Relaxed surfaces of MnNbN (P4/nmm)

Miller indices refer to the conventional cell with roughly a = 3.0 Å, c = 7.4 Å. A slab's termination, or an adsorbate's site, needn't be the most stable one. Unless it was free, the lattice is the bulk crystal's, which may come from another functional.

A (001) slab (4 Mn, 4 N and 4 Nb atoms, net moment 0.9 μB), relaxed in r2SCAN:
12
Lattice="3.0859 0 0 0 3.0859 0 0 0 27.5015" pbc="T T F"
N 2.314 2.314 7.415
Nb 0.771 0.771 7.679
Mn 2.314 2.314 9.426
Mn 0.771 0.771 10.756
Nb 2.314 2.314 12.506
N 0.771 0.771 12.739
N 2.314 2.314 14.762
Nb 0.771 0.771 14.996
Mn 2.314 2.314 16.746
Mn 0.771 0.771 18.075
Nb 2.314 2.314 19.822
N 0.771 0.771 20.087

A (110) slab (20 Mn, 20 N and 20 Nb atoms), relaxed in r2SCAN:
60
Lattice="4.3642 0 0 0 14.7335 0 0 0 23.5083" pbc="T T F"
N 2.182 2.609 7.226
N 0 4.757 7.226
N 2.182 9.976 7.226
N 0 12.124 7.226
Mn 2.182 0.661 7.373
Mn 0 6.705 7.373
Mn 2.182 8.028 7.373
Mn 0 14.072 7.373
Nb 0 2.668 7.534
Nb 2.182 4.699 7.534
Nb 0 10.034 7.534
Nb 2.182 12.066 7.534
Nb 2.182 2.409 9.538
Nb 0 4.957 9.538
Nb 2.182 9.776 9.538
Nb 0 12.324 9.538
Mn 0 0.66 9.605
N 0 2.691 9.585
N 2.182 4.676 9.585
Mn 2.182 6.707 9.605
Mn 0 8.026 9.605
N 0 10.058 9.585
N 2.182 12.043 9.585
Mn 2.182 14.074 9.605
Mn 2.182 0.691 11.754
Nb 0 2.442 11.754
N 2.182 2.66 11.754
N 0 4.707 11.754
Nb 2.182 4.925 11.754
Mn 0 6.676 11.754
Mn 2.182 8.058 11.754
Nb 0 9.808 11.754
N 2.182 10.026 11.754
N 0 12.074 11.754
Nb 2.182 12.292 11.754
Mn 0 14.043 11.754
Mn 0 0.66 13.904
N 0 2.691 13.924
N 2.182 4.676 13.924
Mn 2.182 6.707 13.904
Mn 0 8.026 13.904
N 0 10.058 13.924
N 2.182 12.043 13.924
Mn 2.182 14.074 13.904
Nb 2.182 2.409 13.97
Nb 0 4.957 13.97
Nb 2.182 9.776 13.97
Nb 0 12.324 13.97
Nb 0 2.668 15.974
Nb 2.182 4.699 15.974
Nb 0 10.034 15.974
Nb 2.182 12.066 15.974
Mn 2.182 0.661 16.135
Mn 0 6.705 16.135
Mn 2.182 8.028 16.135
Mn 0 14.072 16.135
N 2.182 2.609 16.282
N 0 4.757 16.282
N 2.182 9.976 16.282
N 0 12.124 16.282
